Relaxed surfaces of Zn2VF6 (P42/mnm)

Miller indices refer to the conventional cell with roughly a = 4.7 Å, c = 9.5 Å. A slab's termination, or an adsorbate's site, needn't be the most stable one. Unless it was free, the lattice is the bulk crystal's, which may come from another functional.

A (101) slab (24 F, 4 V and 8 Zn atoms, net moment 12 μB), relaxed in r2SCAN:
36
Lattice="4.7344 0 0 0 10.6093 0 0 0 21.9113" pbc="T T F"
F 1.687 1.986 7.232
F 0.68 7.29 7.232
F 3.679 4.122 7.366
F 3.423 9.427 7.366
Zn 2.45 0.343 7.673
Zn 4.652 5.648 7.673
V 2.425 3.207 8.736
V 4.676 8.512 8.736
F 1.366 5 8.829
F 1.001 10.304 8.829
F 3.516 1.446 8.959
F 3.585 6.751 8.959
F 1.031 2.5 10.163
F 1.336 7.804 10.163
Zn 0.035 0.736 10.34
F 3.376 4.281 10.28
Zn 2.332 6.04 10.34
F 3.725 9.585 10.28
Zn 4.699 3.535 11.571
F 1.009 5.295 11.631
Zn 2.402 8.84 11.571
F 1.358 10.6 11.631
F 3.703 1.771 11.748
F 3.399 7.076 11.748
F 1.218 2.825 12.952
F 1.149 8.129 12.952
F 3.733 4.576 13.082
F 3.369 9.881 13.082
V 2.309 1.064 13.175
V 0.058 6.369 13.175
Zn 2.284 3.928 14.239
Zn 0.083 9.232 14.239
F 1.055 0.149 14.545
F 1.312 5.453 14.545
F 3.047 2.285 14.679
F 4.054 7.59 14.679

A (101) slab with H added as an adsorbate (48 F, 1 H, 8 V and 16 Zn atoms, net moment 23 μB), relaxed in r2SCAN with the first 36 atoms held:
73
Lattice="9.4688 0 0 0 10.6093 0 0 0 21.9113" pbc="T T F"
F 1.687 1.986 5.982
F 6.422 1.986 5.982
F 0.68 7.29 5.982
F 5.414 7.29 5.982
F 3.679 4.122 6.116
F 8.413 4.122 6.116
F 3.423 9.427 6.116
F 8.157 9.427 6.116
Zn 2.45 0.343 6.423
Zn 7.184 0.343 6.423
Zn 4.652 5.648 6.423
Zn 9.386 5.648 6.423
V 2.425 3.207 7.486
V 7.16 3.207 7.486
V 4.676 8.512 7.486
V 9.411 8.512 7.486
F 1.366 5 7.579
F 6.1 5 7.579
F 1.001 10.304 7.579
F 5.736 10.304 7.579
F 3.516 1.446 7.709
F 8.251 1.446 7.709
F 3.585 6.751 7.709
F 8.32 6.751 7.709
F 1.031 2.5 8.913
F 5.766 2.5 8.913
F 1.336 7.804 8.913
F 6.07 7.804 8.913
F 3.376 4.281 9.03
F 8.111 4.281 9.03
F 3.725 9.585 9.03
F 8.46 9.585 9.03
Zn 0.035 0.736 9.09
Zn 4.769 0.736 9.09
Zn 2.332 6.04 9.09
Zn 7.067 6.04 9.09
F 0.964 5.316 10.327
Zn 2.355 8.841 10.269
F 1.356 0.094 10.393
F 6.135 0.06 10.375
Zn 0.077 3.507 10.415
Zn 4.677 3.572 10.383
F 5.734 5.343 10.412
Zn 7.09 8.861 10.352
F 8.456 1.834 10.51
F 3.378 7.061 10.499
F 8.116 7.089 10.498
F 3.746 1.752 10.558
F 1.094 8.141 11.643
F 3.404 9.805 11.593
F 5.96 2.803 11.719
F 5.824 8.208 11.693
F 8.222 9.948 11.697
F 1.437 2.783 11.784
F 8.503 4.587 11.835
V 7.115 1.075 11.923
F 3.751 4.648 11.869
V 0.047 6.387 11.855
V 4.777 6.478 11.949
V 2.439 0.951 11.994
Zn 7.008 3.967 12.972
Zn 0.036 9.217 12.979
F 1.377 5.585 13.064
F 1.052 0.113 13.238
F 6.073 5.53 13.238
Zn 4.648 9.543 13.151
Zn 2.393 4.012 13.307
F 8.743 7.555 13.341
F 6.236 10.551 13.316
F 7.831 2.338 13.38
F 4.05 7.754 13.406
F 3.681 0.664 13.504
H 2.883 3.107 14.402

A (101) slab with H added as an adsorbate (48 F, 1 H, 8 V and 16 Zn atoms, net moment 23 μB), relaxed in r2SCAN with the first 36 atoms held:
73
Lattice="9.4688 0 0 0 10.6093 0 0 0 21.9113" pbc="T T F"
F 1.687 1.986 5.982
F 6.422 1.986 5.982
F 0.68 7.29 5.982
F 5.414 7.29 5.982
F 3.679 4.122 6.116
F 8.413 4.122 6.116
F 3.423 9.427 6.116
F 8.157 9.427 6.116
Zn 2.45 0.343 6.423
Zn 7.184 0.343 6.423
Zn 4.652 5.648 6.423
Zn 9.386 5.648 6.423
V 2.425 3.207 7.486
V 7.16 3.207 7.486
V 4.676 8.512 7.486
V 9.411 8.512 7.486
F 1.366 5 7.579
F 6.1 5 7.579
F 1.001 10.304 7.579
F 5.736 10.304 7.579
F 3.516 1.446 7.709
F 8.251 1.446 7.709
F 3.585 6.751 7.709
F 8.32 6.751 7.709
F 1.031 2.5 8.913
F 5.766 2.5 8.913
F 1.336 7.804 8.913
F 6.07 7.804 8.913
F 3.376 4.281 9.03
F 8.111 4.281 9.03
F 3.725 9.585 9.03
F 8.46 9.585 9.03
Zn 0.035 0.736 9.09
Zn 4.769 0.736 9.09
Zn 2.332 6.04 9.09
Zn 7.067 6.04 9.09
F 5.678 5.325 10.301
Zn 2.411 8.832 10.329
Zn 7.144 8.849 10.322
Zn 4.703 3.515 10.366
Zn 9.379 3.536 10.38
F 1.001 5.304 10.371
F 1.347 10.584 10.39
F 6.069 10.603 10.406
F 3.636 1.747 10.46
F 8.4 1.76 10.468
F 3.424 7.077 10.517
F 8.151 7.084 10.487
F 5.89 2.702 11.642
F 1.211 2.804 11.694
F 1.14 8.118 11.689
F 5.921 8.083 11.684
F 3.694 4.595 11.808
F 3.372 9.874 11.842
F 8.096 9.964 11.819
V 2.301 1.057 11.914
V 7.012 1.128 11.905
F 8.485 4.587 11.863
V 4.843 6.309 11.899
V 0.048 6.357 11.909
Zn 2.27 3.922 12.994
F 6.09 5.33 13.045
Zn 0.063 9.24 12.967
Zn 4.843 9.196 12.955
F 5.81 0.127 13.238
F 7.865 2.205 13.243
F 1.354 5.5 13.228
F 1.077 0.126 13.278
F 3.027 2.268 13.402
F 4.099 7.525 13.363
F 8.734 7.603 13.35
Zn 7.576 4.174 13.698
H 8.172 4.484 15.063

A (101) slab with H added as an adsorbate (48 F, 1 H, 8 V and 16 Zn atoms, net moment 23 μB), relaxed in r2SCAN with the first 36 atoms held:
73
Lattice="9.4688 0 0 0 10.6093 0 0 0 21.9113" pbc="T T F"
F 1.687 1.986 5.982
F 6.422 1.986 5.982
F 0.68 7.29 5.982
F 5.414 7.29 5.982
F 3.679 4.122 6.116
F 8.413 4.122 6.116
F 3.423 9.427 6.116
F 8.157 9.427 6.116
Zn 2.45 0.343 6.423
Zn 7.184 0.343 6.423
Zn 4.652 5.648 6.423
Zn 9.386 5.648 6.423
V 2.425 3.207 7.486
V 7.16 3.207 7.486
V 4.676 8.512 7.486
V 9.411 8.512 7.486
F 1.366 5 7.579
F 6.1 5 7.579
F 1.001 10.304 7.579
F 5.736 10.304 7.579
F 3.516 1.446 7.709
F 8.251 1.446 7.709
F 3.585 6.751 7.709
F 8.32 6.751 7.709
F 1.031 2.5 8.913
F 5.766 2.5 8.913
F 1.336 7.804 8.913
F 6.07 7.804 8.913
F 3.376 4.281 9.03
F 8.111 4.281 9.03
F 3.725 9.585 9.03
F 8.46 9.585 9.03
Zn 0.035 0.736 9.09
Zn 4.769 0.736 9.09
Zn 2.332 6.04 9.09
Zn 7.067 6.04 9.09
Zn 4.682 3.549 10.344
Zn 2.397 8.814 10.321
Zn 7.138 8.775 10.344
Zn 9.466 3.579 10.353
F 3.449 7.073 10.446
F 1.384 10.58 10.357
F 6.127 10.577 10.384
F 3.745 1.733 10.535
F 8.475 1.778 10.504
F 1.226 5.233 10.511
F 5.604 5.408 10.477
F 8.018 7.045 10.48
F 0.929 8.046 11.453
F 1.272 2.732 11.636
F 6.076 2.871 11.58
F 5.66 8.054 11.57
V 2.327 0.987 11.911
V 7.08 1.076 11.904
F 3.734 4.468 11.931
F 8.638 4.745 11.869
F 3.323 9.747 11.925
V 4.584 6.36 12.045
F 7.981 9.753 12.004
V 0.858 6.134 12.363
Zn 7.119 4.023 12.843
F 2.708 6.642 12.8
Zn 0.111 9.085 12.926
Zn 4.927 9.273 13.001
Zn 2.206 3.79 13.116
F 0.996 0.085 13.18
F 5.727 0.298 13.22
F 5.955 5.428 13.183
F 7.841 2.36 13.335
F 3.083 2.153 13.4
H 1.157 4.77 13.715
F 9.451 7.387 13.728
F 4.692 7.623 13.782

A (101) slab with H added as an adsorbate (48 F, 1 H, 8 V and 16 Zn atoms, net moment 21 μB), relaxed in r2SCAN with the first 36 atoms held:
73
Lattice="9.4688 0 0 0 10.6093 0 0 0 21.9113" pbc="T T F"
F 1.687 1.986 5.982
F 6.422 1.986 5.982
F 0.68 7.29 5.982
F 5.414 7.29 5.982
F 3.679 4.122 6.116
F 8.413 4.122 6.116
F 3.423 9.427 6.116
F 8.157 9.427 6.116
Zn 2.45 0.343 6.423
Zn 7.184 0.343 6.423
Zn 4.652 5.648 6.423
Zn 9.386 5.648 6.423
V 2.425 3.207 7.486
V 7.16 3.207 7.486
V 4.676 8.512 7.486
V 9.411 8.512 7.486
F 1.366 5 7.579
F 6.1 5 7.579
F 1.001 10.304 7.579
F 5.736 10.304 7.579
F 3.516 1.446 7.709
F 8.251 1.446 7.709
F 3.585 6.751 7.709
F 8.32 6.751 7.709
F 1.031 2.5 8.913
F 5.766 2.5 8.913
F 1.336 7.804 8.913
F 6.07 7.804 8.913
F 3.376 4.281 9.03
F 8.111 4.281 9.03
F 3.725 9.585 9.03
F 8.46 9.585 9.03
Zn 0.035 0.736 9.09
Zn 4.769 0.736 9.09
Zn 2.332 6.04 9.09
Zn 7.067 6.04 9.09
F 6.143 0.056 10.347
F 1.115 5.236 10.341
Zn 7.148 8.807 10.344
F 1.378 0.009 10.376
Zn 4.706 3.548 10.382
F 5.752 5.33 10.43
Zn 2.433 8.788 10.363
F 8.401 1.738 10.502
F 3.681 1.78 10.496
Zn 9.326 3.725 10.48
F 3.497 7.045 10.564
F 8.086 7.013 10.588
F 5.493 8.284 11.35
H 8.316 4.458 11.622
F 3.554 4.795 11.603
F 1.134 2.78 11.665
F 5.991 2.811 11.676
F 1.17 8.143 11.656
V 2.274 1.12 11.88
V 7.042 1.096 11.872
F 8.033 9.852 11.867
F 3.318 9.961 11.893
V 4.935 6.335 12.011
V 8.584 6.051 12.509
F 6.709 6.757 12.67
Zn 2.18 4.08 12.779
Zn 0.175 9.218 12.874
Zn 4.809 9.252 12.931
F 1.022 0.238 13.189
F 5.763 0.201 13.159
F 3.029 2.436 13.235
F 0.888 5.353 13.206
F 7.801 2.068 13.342
Zn 7.238 4.012 13.285
F 5.214 4.978 13.286
F 4.164 7.555 13.414
F 8.918 7.683 13.656

A (101) slab (48 F, 8 V and 16 Zn atoms, net moment 24 μB), relaxed in r2SCAN with the first 36 atoms held:
72
Lattice="9.4688 0 0 0 10.6093 0 0 0 21.9113" pbc="T T F"
F 1.687 1.986 5.982
F 6.422 1.986 5.982
F 0.68 7.29 5.982
F 5.414 7.29 5.982
F 3.679 4.122 6.116
F 8.413 4.122 6.116
F 3.423 9.427 6.116
F 8.157 9.427 6.116
Zn 2.45 0.343 6.423
Zn 7.184 0.343 6.423
Zn 4.652 5.648 6.423
Zn 9.386 5.648 6.423
V 2.425 3.207 7.486
V 7.16 3.207 7.486
V 4.676 8.512 7.486
V 9.411 8.512 7.486
F 1.366 5 7.579
F 6.1 5 7.579
F 1.001 10.304 7.579
F 5.736 10.304 7.579
F 3.516 1.446 7.709
F 8.251 1.446 7.709
F 3.585 6.751 7.709
F 8.32 6.751 7.709
F 1.031 2.5 8.913
F 5.766 2.5 8.913
F 1.336 7.804 8.913
F 6.07 7.804 8.913
F 3.376 4.281 9.03
F 8.111 4.281 9.03
F 3.725 9.585 9.03
F 8.46 9.585 9.03
Zn 0.035 0.736 9.09
Zn 4.769 0.736 9.09
Zn 2.332 6.04 9.09
Zn 7.067 6.04 9.09
Zn 4.698 3.535 10.324
Zn 9.432 3.535 10.322
Zn 2.404 8.839 10.325
Zn 7.137 8.84 10.323
F 1.015 5.291 10.385
F 5.749 5.293 10.385
F 1.352 10.594 10.385
F 6.087 10.597 10.385
F 3.695 1.772 10.495
F 8.432 1.77 10.494
F 3.407 7.077 10.493
F 8.14 7.078 10.494
F 1.199 2.815 11.713
F 5.943 2.817 11.705
F 1.163 8.12 11.711
F 5.898 8.121 11.71
F 3.729 4.58 11.827
F 8.458 4.579 11.824
F 3.374 9.883 11.827
F 8.108 9.883 11.826
V 2.306 1.061 11.924
V 7.041 1.062 11.923
V 0.06 6.366 11.923
V 4.796 6.366 11.925
Zn 2.283 3.923 12.983
Zn 7.019 3.921 12.987
Zn 0.084 9.228 12.985
Zn 4.82 9.228 12.985
F 1.059 0.142 13.297
F 5.792 0.143 13.297
F 1.304 5.444 13.298
F 6.038 5.44 13.3
F 3.056 2.284 13.419
F 7.789 2.283 13.427
F 4.048 7.589 13.421
F 8.782 7.587 13.422

A (101) slab (48 F, 8 V and 16 Zn atoms, net moment 24 μB), relaxed in HSE06+D4 with the first 36 atoms held:
72
Lattice="9.4688 0 0 0 10.6093 0 0 0 21.9113" pbc="T T F"
F 1.687 1.986 5.982
F 6.422 1.986 5.982
F 0.68 7.29 5.982
F 5.414 7.29 5.982
F 3.679 4.122 6.116
F 8.413 4.122 6.116
F 3.423 9.427 6.116
F 8.157 9.427 6.116
Zn 2.45 0.343 6.423
Zn 7.184 0.343 6.423
Zn 4.652 5.648 6.423
Zn 9.386 5.648 6.423
V 2.425 3.207 7.486
V 7.16 3.207 7.486
V 4.676 8.512 7.486
V 9.411 8.512 7.486
F 1.366 5 7.579
F 6.1 5 7.579
F 1.001 10.304 7.579
F 5.736 10.304 7.579
F 3.516 1.446 7.709
F 8.251 1.446 7.709
F 3.585 6.751 7.709
F 8.32 6.751 7.709
F 1.031 2.5 8.913
F 5.766 2.5 8.913
F 1.336 7.804 8.913
F 6.07 7.804 8.913
F 3.376 4.281 9.03
F 8.111 4.281 9.03
F 3.725 9.585 9.03
F 8.46 9.585 9.03
Zn 0.035 0.736 9.09
Zn 4.769 0.736 9.09
Zn 2.332 6.04 9.09
Zn 7.067 6.04 9.09
Zn 4.7 3.537 10.328
Zn 9.434 3.537 10.328
Zn 2.402 8.841 10.328
Zn 7.136 8.841 10.328
F 1.009 5.3 10.387
F 5.743 5.3 10.387
F 1.359 10.604 10.387
F 6.093 10.604 10.387
F 3.703 1.769 10.505
F 8.437 1.769 10.505
F 3.399 7.074 10.505
F 8.133 7.074 10.505
F 1.217 2.821 11.712
F 5.952 2.821 11.712
F 1.15 8.126 11.712
F 5.884 8.126 11.712
F 3.731 4.576 11.845
F 8.466 4.576 11.845
F 3.37 9.88 11.845
F 8.105 9.88 11.845
V 2.309 1.062 11.937
V 7.043 1.062 11.937
V 0.058 6.366 11.937
V 4.793 6.366 11.937
Zn 2.286 3.919 13.003
Zn 7.021 3.919 13.003
Zn 0.081 9.223 13.003
Zn 4.815 9.223 13.003
F 1.062 0.138 13.314
F 5.797 0.138 13.314
F 1.305 5.442 13.314
F 6.039 5.442 13.314
F 3.051 2.275 13.45
F 7.786 2.275 13.45
F 4.05 7.579 13.45
F 8.785 7.579 13.45
